Relaxed point defects in ThAs2Sr2Se (P-3m1)

Each is one defect in a periodic cell, named by the atoms that it adds and removes. Nearby atoms may have rearranged, and its site needn't be the most stable one. Unless it was free, the lattice is the bulk crystal's, which may come from another functional.

One Se vacancy (As24Se11Sr24Th12, net moment 0.9 μB), relaxed in r2SCAN:
71
Lattice="0 0 10.8377 13.1428 7.588 10.8377 -13.1428 7.588 10.8377" pbc="T T T"
Th 0 0 0
Sr -2.252 1.3 3.53
Sr 2.252 1.3 3.53
Se -6.571 3.794 5.419
Se -2.171 3.76 5.419
Se 2.171 3.76 5.419
Se 6.571 3.794 5.419
Sr -4.382 2.53 7.249
Sr 4.382 2.53 7.249
Sr 0 2.601 7.308
As -2.184 1.261 9.194
As 2.184 1.261 9.194
As -8.76 5.058 9.213
As -4.38 5.057 9.21
As 0 5.061 9.213
As 4.38 5.057 9.21
As 8.76 5.058 9.213
Th -6.571 3.794 10.838
Th -2.195 3.802 10.838
Th 2.195 3.802 10.838
Th 6.571 3.794 10.838
Th -8.753 7.588 10.838
Th -4.381 7.588 10.838
Th 0 7.588 10.838
Th 4.381 7.588 10.838
Th 8.753 7.588 10.838
As -4.383 2.53 12.462
As 0 2.521 12.481
As 4.383 2.53 12.462
As -10.959 6.327 12.481
As -6.573 6.323 12.466
As -2.19 6.322 12.466
As 2.19 6.322 12.466
As 6.573 6.323 12.466
As 10.959 6.327 12.481
Sr -8.76 5.058 14.427
Sr -4.382 5.062 14.431
Sr 0 5.06 14.427
Sr 4.382 5.062 14.431
Sr 8.76 5.058 14.427
Sr -2.192 8.85 14.431
Sr 2.192 8.85 14.431
Sr -6.568 8.852 14.431
Sr 6.568 8.852 14.431
Se -8.801 7.588 16.257
Se -4.381 7.588 16.257
Se 0 7.588 16.257
Se 4.381 7.588 16.257
Se 8.801 7.588 16.257
Sr -10.891 6.288 18.145
Sr -6.568 6.324 18.082
Sr -2.192 6.326 18.082
Sr 2.192 6.326 18.082
Sr 6.568 6.324 18.082
Sr 10.891 6.288 18.145
Sr -4.382 10.114 18.082
Sr 0 10.116 18.086
Sr 4.382 10.114 18.082
As -6.573 8.853 20.047
As -2.19 8.854 20.047
As 2.19 8.854 20.047
As 6.573 8.853 20.047
As 0 12.655 20.032
Th -2.195 11.374 21.675
Th 2.195 11.374 21.675
As -4.38 10.119 23.303
As 0 10.115 23.3
As 4.38 10.119 23.303
Sr 0 12.575 25.205
Se -2.171 11.416 27.094
Se 2.171 11.416 27.094
